Relaxed surfaces of AuSbS (Pnma)

Miller indices refer to the conventional cell with roughly a = 12.2 Å, b = 4.2 Å, c = 6.0 Å. A slab's termination, or an adsorbate's site, needn't be the most stable one. Unless it was free, the lattice is the bulk crystal's, which may come from another functional.

A (100) slab (4 Au, 4 S and 4 Sb atoms), relaxed in r2SCAN:
12
Lattice="4.2659 0 0 0 6.0015 0 0 0 24.7531" pbc="T T F"
S 1.066 1.109 7.203
Au 3.199 0.137 7.551
Sb 3.199 3.89 9.08
Sb 1.066 1.987 9.517
Au 1.066 0.108 11.419
S 3.199 4.773 11.37
Au 3.199 3.108 13.334
S 1.066 1.772 13.383
Sb 3.199 4.988 15.236
Sb 1.066 0.889 15.673
Au 1.066 3.137 17.202
S 3.199 4.11 17.55

A (010) slab (12 Au, 12 S and 12 Sb atoms), relaxed in r2SCAN with the first 12 atoms held:
36
Lattice="6.0015 0 0 0 12.3491 0 0 0 24.9447" pbc="T T F"
Sb 2.028 0.151 11.406
Au 0.119 2.008 11.406
S 1.833 4.025 11.406
Sb 0.973 6.325 11.406
Au 2.882 8.183 11.406
S 1.168 10.2 11.406
S 4.834 2.149 13.539
Au 3.119 4.166 13.539
Sb 5.029 6.024 13.539
S 4.169 8.324 13.539
Au 5.883 10.341 13.539
Sb 3.973 12.198 13.539
Sb 1.908 0.623 6.838
Sb 0.542 6.398 6.809
S 1.974 4.275 6.892
S 0.442 11.093 6.939
Au 0.507 2.735 7.899
Au 2.315 7.657 8.171
Sb 3.705 12.19 8.989
Au 2.63 4.447 9.181
Sb 5.021 5.978 9.243
Au 0.641 10.5 9.153
S 4.825 2.037 9.327
S 4.276 8.332 9.356
S 1.726 4.017 15.589
S 1.177 10.312 15.618
Sb 0.98 6.371 15.702
Au 5.361 1.849 15.791
Au 3.372 7.902 15.763
Sb 2.297 0.159 15.955
Au 3.686 4.692 16.773
Au 5.495 9.614 17.045
S 5.559 1.256 18.006
Sb 5.459 5.951 18.136
S 4.027 8.074 18.052
Sb 4.093 11.726 18.107
